Relaxed structures: Fm-3m Rb2Te(111) on R-3m Ca2Pt3O8(0001)

1 cell of Rb2Te(111) on 1 of Ca2Pt3O8(0001), with [01-1] along [1-210]; the film is strained by +3.8% and +3.8% in the plane and −3.0% along its normal. The learned potential PET-MAD placed the film on the substrate, for up to three pairs of terminations. DFT then relaxed up to 6 Å on each side of the interface, with the rest of the substrate held and the rest of the film rigid, and the same atoms of each slab alone.

The interface (10 Ca, 40 O, 15 Pt, 8 Rb and 4 Te atoms), relaxed in r2SCAN+rVV10:
77
Lattice="6.2275 0 0 -3.1138 5.3932 0 0 0 56" pbc="T T F"
Ca 6.223 0.005 6.883
O 1.746 1.011 7.527
O 4.475 1.016 7.524
O 3.114 3.379 7.526
O 0.001 3.599 7.603
Pt 3.113 0.012 8.592
Pt 1.563 2.697 8.592
Pt 4.664 2.698 8.591
O 3.111 1.802 9.581
O -0.001 1.978 9.667
O -1.403 4.41 9.67
O 1.402 4.41 9.668
Ca 0 0.002 10.851
Ca 0 3.596 11.458
O 0 1.61 12.605
O -1.72 4.588 12.605
O 1.72 4.588 12.605
O 3.114 1.798 12.732
Pt 1.557 0.899 13.696
Pt 4.671 0.899 13.696
Pt 3.114 3.595 13.696
O 0 0 14.66
O 3.114 0.188 14.788
O 1.72 2.603 14.788
O 4.508 2.603 14.788
Ca 0 3.595 15.921
Ca 3.114 1.798 16.574
O -1.394 2.791 17.708
O 1.394 2.791 17.708
O 0 5.205 17.708
O 0 0 17.835
Pt 0 1.798 18.799
Pt -1.557 4.494 18.799
Pt 1.557 4.494 18.799
O 0 3.595 19.763
O 1.394 0.805 19.891
O 4.833 0.805 19.891
O 3.114 3.783 19.891
Ca 3.114 1.798 21.024
Ca 0 0 21.677
O 1.72 0.993 22.811
O 4.508 0.993 22.811
O 3.114 3.408 22.811
O 0 3.595 22.939
Pt 3.114 0 23.902
Pt -1.557 2.697 23.902
Pt 1.557 2.697 23.902
O 3.114 1.798 24.866
O 0 1.986 24.994
O -1.394 4.4 24.994
O 1.394 4.4 24.994
Ca 0 0 26.126
Ca 0.001 3.595 26.76
O 0.001 1.616 27.911
O -1.713 4.585 27.91
O 1.715 4.584 27.911
O 3.115 1.797 28.028
Pt 1.563 0.901 28.99
Pt 4.667 0.901 28.99
Pt 3.115 3.59 28.99
O 0.001 0 29.955
O 3.115 0.203 30.057
O 1.735 2.594 30.057
O 4.496 2.594 30.057
Ca 0.002 3.595 30.865
Rb 3.116 1.797 32.429
Te 0.004 3.595 33.924
Rb 0.005 0 34.916
Rb 0.007 3.597 37.48
Te 0.008 0.001 38.612
Rb 3.12 1.798 39.745
Rb 0.007 0.001 42.234
Te 3.122 1.798 43.366
Rb 0.007 3.596 44.499
Rb 3.117 1.81 46.982
Te 0.007 3.594 48.16
Rb 0.004 0 49.215

The strained slab of Fm-3m Rb2Te(111) alone (8 Rb and 4 Te atoms), relaxed in r2SCAN+rVV10:
12
Lattice="6.2275 0 0 -3.1138 5.3932 0 0 0 30.24" pbc="T T F"
Rb 3.115 1.81 6.913
Te -0.001 3.6 7.943
Rb 6.224 0.001 9.109
Rb 0.01 3.599 11.591
Te 0.012 0.003 12.723
Rb 3.124 1.801 13.856
Rb 0.01 0.004 16.346
Te 3.126 1.801 17.478
Rb 0.01 3.598 18.611
Rb 3.121 1.812 21.093
Te 0.011 3.597 22.271
Rb 0.008 0.003 23.327
